Relaxed surfaces of Y2C3 (I-43d)

Miller indices refer to the conventional cell with roughly a = 8.2 Å. A slab's termination, or an adsorbate's site, needn't be the most stable one. Unless it was free, the lattice is the bulk crystal's, which may come from another functional.

A (110) slab (24 C and 16 Y atoms), relaxed in RPBE with the first 20 atoms held:
40
Lattice="7.1973 0 0 -2.3991 6.7857 0 0 0 26.793" pbc="T T F"
C 1.031 1.98 6.752
C 1.968 1.113 6.998
Y 4.575 6.645 7.127
Y 3.103 3.312 7.685
Y -0.57 3.48 7.758
C 4.871 1.751 8.076
Y 0.979 6.532 8.298
C 4.76 4.78 8.703
C 5.879 1.154 8.785
C -1.444 5.682 9.08
C 1.269 3.866 9.329
Y 0.958 1.355 9.957
C 2.187 3.543 10.287
Y 4.557 2.378 10.547
Y 3.358 5.771 10.547
C 3.386 0.15 10.807
Y -0.241 4.748 11.138
C 2.612 0.698 11.756
C 6.21 1.149 12.016
C -0.213 2.244 12.016
C 4.604 4.424 12.253
Y 2.203 3.065 12.897
C 3.766 4.959 13.193
Y -1.686 6.714 13.419
Y 1.873 6.773 13.464
C 0.219 4.935 13.807
Y 5.767 2.967 14.03
C 0.785 4.084 14.697
C 3.446 2.197 15.001
C 6.436 0.851 15.211
C 2.97 0.965 15.401
Y 3.488 4.767 15.79
C 0.066 0.051 15.927
Y 1.137 2.382 16.355
Y -0.22 5.667 16.382
Y 4.855 1.244 16.947
C 5.309 3.815 16.927
C -0.892 3.187 17.431
C 1.845 4.469 17.622
C 2.007 5.74 17.709

A (110) slab with O added as an adsorbate (24 C, 1 O and 16 Y atoms), relaxed in RPBE with the first 20 atoms held:
41
Lattice="7.1973 0 0 -2.3991 6.7857 0 0 0 26.793" pbc="T T F"
C 1.818 4.491 6.642
C 1.972 5.763 6.559
C -0.919 3.214 6.923
Y 4.803 1.275 7.331
C 5.271 3.846 7.402
Y 1.121 2.414 7.929
Y -0.241 5.692 7.901
C 0.06 0.085 8.339
Y 3.452 4.82 8.491
C 2.94 0.986 8.915
C 6.363 0.82 9.05
C 3.423 2.215 9.305
C 0.789 4.144 9.607
Y 5.757 3.052 10.217
C 0.213 4.939 10.547
Y 0.723 0 10.807
Y 4.322 0 10.807
C 3.811 4.939 11.068
Y 2.158 3.052 11.398
C 4.586 4.391 12.016
C 6.188 1.202 12.197
C -0.189 2.267 12.232
C 2.634 0.719 12.522
Y -0.227 4.799 13.171
C 3.475 0.082 13.396
Y 4.475 2.329 13.659
Y 3.358 5.744 13.696
C 2.174 3.588 14.077
Y 0.867 1.336 14.245
C 1.176 3.743 14.985
C -1.373 5.714 15.282
C 5.831 1.212 15.428
C 4.788 4.855 15.61
C 4.763 1.799 16.116
Y 0.989 6.557 16.2
Y -0.641 3.399 16.489
Y 3.026 3.473 16.628
Y 4.319 6.649 17.139
C 1.868 1.156 17.493
O 2.436 5.507 17.462
C 0.926 1.988 17.752

A (110) slab with O added as an adsorbate (24 C, 1 O and 16 Y atoms), relaxed in RPBE with the first 20 atoms held:
41
Lattice="7.1973 0 0 -2.3991 6.7857 0 0 0 26.793" pbc="T T F"
C 1.818 4.491 6.642
C 1.972 5.763 6.559
C -0.919 3.214 6.923
Y 4.803 1.275 7.331
C 5.271 3.846 7.402
Y 1.121 2.414 7.929
Y -0.241 5.692 7.901
C 0.06 0.085 8.339
Y 3.452 4.82 8.491
C 2.94 0.986 8.915
C 6.363 0.82 9.05
C 3.423 2.215 9.305
C 0.789 4.144 9.607
Y 5.757 3.052 10.217
C 0.213 4.939 10.547
Y 0.723 0 10.807
Y 4.322 0 10.807
C 3.811 4.939 11.068
Y 2.158 3.052 11.398
C 4.586 4.391 12.016
C -0.189 2.268 12.276
C 6.336 1.103 12.424
C 2.655 0.789 12.461
Y -0.191 4.744 13.136
C 3.274 0.214 13.519
Y 4.57 2.418 13.786
Y 3.436 5.795 13.774
Y 0.987 1.335 14.296
C 2.263 3.471 14.281
C 5.242 4.438 14.925
C 1.54 4.259 15.084
C -1.433 5.665 15.198
C 5.703 0.91 15.596
Y 0.97 6.493 15.965
C 4.819 1.681 16.268
Y 3.113 3.226 16.841
Y -0.817 3.457 16.828
Y 4.656 6.447 17.205
C 1.909 1.078 17.312
C 0.961 1.944 17.528
O 4.689 4.401 17.911

A (110) slab (24 C and 16 Y atoms), relaxed in RPBE with the first 20 atoms held:
40
Lattice="7.1973 0 0 -2.3991 6.7857 0 0 0 26.793" pbc="T T F"
C 1.818 4.491 6.642
C 1.972 5.763 6.559
C -0.919 3.214 6.923
Y 4.803 1.275 7.331
C 5.271 3.846 7.402
Y 1.121 2.414 7.929
Y -0.241 5.692 7.901
C 0.06 0.085 8.339
Y 3.452 4.82 8.491
C 2.94 0.986 8.915
C 6.363 0.82 9.05
C 3.423 2.215 9.305
C 0.789 4.144 9.607
Y 5.757 3.052 10.217
C 0.213 4.939 10.547
Y 0.723 0 10.807
Y 4.322 0 10.807
C 3.811 4.939 11.068
Y 2.158 3.052 11.398
C 4.586 4.391 12.016
C 6.164 1.202 12.202
C -0.167 2.23 12.179
C 2.637 0.724 12.488
Y -0.248 4.805 13.155
C 3.378 0.116 13.482
Y 4.466 2.313 13.679
Y 3.37 5.702 13.759
C 2.185 3.552 14.079
Y 0.873 1.362 14.224
C 1.201 3.839 14.98
C -1.48 5.695 15.255
C 5.91 1.282 15.429
C 4.697 4.827 15.676
Y 0.886 6.554 15.982
C 4.853 1.727 16.183
Y -0.606 3.505 16.51
Y 3.065 3.309 16.599
Y 4.489 6.746 17.148
C 1.909 1.144 17.371
C 0.991 2.028 17.622

A (110) slab with O added as an adsorbate (24 C, 1 O and 16 Y atoms), relaxed in RPBE with the first 29 atoms held:
41
Lattice="7.1973 0 0 -2.3991 6.7857 0 0 0 26.793" pbc="T T F"
C 2.005 5.79 6.519
C 1.867 4.517 6.587
C -0.876 3.256 7.053
Y 4.823 1.31 7.326
C 5.28 3.876 7.478
Y 1.188 2.443 7.905
Y -0.207 5.727 7.864
C 0.103 0.122 8.32
Y 3.448 4.877 8.511
C 2.969 0.997 8.913
C 6.396 0.836 9.031
C 3.452 2.212 9.337
C 0.987 4.391 9.599
Y 5.757 3.052 10.217
C 0.213 4.939 10.547
Y 0.723 0 10.807
Y 4.322 0 10.807
C 3.811 4.939 11.068
Y 2.158 3.052 11.398
C 4.586 4.391 12.016
C 6.21 1.149 12.277
C -0.213 2.244 12.277
C 2.612 0.698 12.537
Y -0.241 4.748 13.155
C 3.386 0.15 13.486
Y 4.557 2.378 13.746
Y 3.358 5.771 13.746
C 2.187 3.543 14.006
Y 0.958 1.355 14.336
C 1.254 3.788 14.973
C -1.374 5.69 15.259
C 5.825 1.151 15.507
C 4.804 4.823 15.605
C 4.799 1.813 16.185
Y 1.059 6.535 16.212
Y -0.596 3.402 16.512
Y 3.055 3.463 16.667
Y 4.371 6.598 17.183
C 1.911 1.133 17.443
O 2.485 5.484 17.528
C 0.968 1.962 17.712

A (110) slab with O added as an adsorbate (24 C, 1 O and 16 Y atoms), relaxed in RPBE with the first 29 atoms held:
41
Lattice="7.1973 0 0 -2.3991 6.7857 0 0 0 26.793" pbc="T T F"
C 2.005 5.79 6.519
C 1.867 4.517 6.587
C -0.876 3.256 7.053
Y 4.823 1.31 7.326
C 5.28 3.876 7.478
Y 1.188 2.443 7.905
Y -0.207 5.727 7.864
C 0.103 0.122 8.32
Y 3.448 4.877 8.511
C 2.969 0.997 8.913
C 6.396 0.836 9.031
C 3.452 2.212 9.337
C 0.987 4.391 9.599
Y 5.757 3.052 10.217
C 0.213 4.939 10.547
Y 0.723 0 10.807
Y 4.322 0 10.807
C 3.811 4.939 11.068
Y 2.158 3.052 11.398
C 4.586 4.391 12.016
C 6.21 1.149 12.277
C -0.213 2.244 12.277
C 2.612 0.698 12.537
Y -0.241 4.748 13.155
C 3.386 0.15 13.486
Y 4.557 2.378 13.746
Y 3.358 5.771 13.746
C 2.187 3.543 14.006
Y 0.958 1.355 14.336
C 1.44 4.08 14.99
C 5.147 4.469 14.954
C -1.41 5.649 15.188
C 5.749 0.931 15.553
Y 0.989 6.448 15.978
C 4.82 1.653 16.223
Y 3.135 3.219 16.766
Y -0.79 3.418 16.765
Y 4.66 6.386 17.183
C 1.936 1.054 17.267
C 0.979 1.907 17.473
O 4.711 4.354 17.885

A (110) slab with CO added as an adsorbate (25 C, 1 O and 16 Y atoms), relaxed in RPBE with the first 29 atoms held:
42
Lattice="7.1973 0 0 -2.3991 6.7857 0 0 0 26.793" pbc="T T F"
C 2.005 5.79 6.519
C 1.867 4.517 6.587
C -0.876 3.256 7.053
Y 4.823 1.31 7.326
C 5.28 3.876 7.478
Y 1.188 2.443 7.905
Y -0.207 5.727 7.864
C 0.103 0.122 8.32
Y 3.448 4.877 8.511
C 2.969 0.997 8.913
C 6.396 0.836 9.031
C 3.452 2.212 9.337
C 0.987 4.391 9.599
Y 5.757 3.052 10.217
C 0.213 4.939 10.547
Y 0.723 0 10.807
Y 4.322 0 10.807
C 3.811 4.939 11.068
Y 2.158 3.052 11.398
C 4.586 4.391 12.016
C 6.21 1.149 12.277
C -0.213 2.244 12.277
C 2.612 0.698 12.537
Y -0.241 4.748 13.155
C 3.386 0.15 13.486
Y 4.557 2.378 13.746
Y 3.358 5.771 13.746
C 2.187 3.543 14.006
Y 0.958 1.355 14.336
C 1.271 3.832 14.971
C -1.498 5.682 15.221
C 5.93 1.317 15.481
C 4.789 4.767 15.628
Y 1.032 6.605 16.075
C 4.924 1.794 16.259
Y -0.438 3.576 16.637
Y 3.055 3.384 16.678
C 1.878 1.14 17.343
Y 4.296 6.668 17.253
C 2.404 5.508 17.71
C 0.951 1.907 17.769
O 1.218 4.919 17.794

A (110) slab with CO added as an adsorbate (25 C, 1 O and 16 Y atoms), relaxed in RPBE with the first 29 atoms held:
42
Lattice="7.1973 0 0 -2.3991 6.7857 0 0 0 26.793" pbc="T T F"
C 2.005 5.79 6.519
C 1.867 4.517 6.587
C -0.876 3.256 7.053
Y 4.823 1.31 7.326
C 5.28 3.876 7.478
Y 1.188 2.443 7.905
Y -0.207 5.727 7.864
C 0.103 0.122 8.32
Y 3.448 4.877 8.511
C 2.969 0.997 8.913
C 6.396 0.836 9.031
C 3.452 2.212 9.337
C 0.987 4.391 9.599
Y 5.757 3.052 10.217
C 0.213 4.939 10.547
Y 0.723 0 10.807
Y 4.322 0 10.807
C 3.811 4.939 11.068
Y 2.158 3.052 11.398
C 4.586 4.391 12.016
C 6.21 1.149 12.277
C -0.213 2.244 12.277
C 2.612 0.698 12.537
Y -0.241 4.748 13.155
C 3.386 0.15 13.486
Y 4.557 2.378 13.746
Y 3.358 5.771 13.746
C 2.187 3.543 14.006
Y 0.958 1.355 14.336
C 1.313 3.921 14.993
C -1.517 5.718 15.089
C 5.809 1.075 15.545
C 4.89 4.675 15.482
Y 0.957 6.505 16.012
C 4.863 1.71 16.263
Y 3.119 3.297 16.592
Y -0.384 3.412 16.714
Y 4.617 6.518 17.194
C 1.31 1.647 17.339
C 2 0.587 17.858
O 0.736 5.165 17.969
C -0.355 6.004 18.045
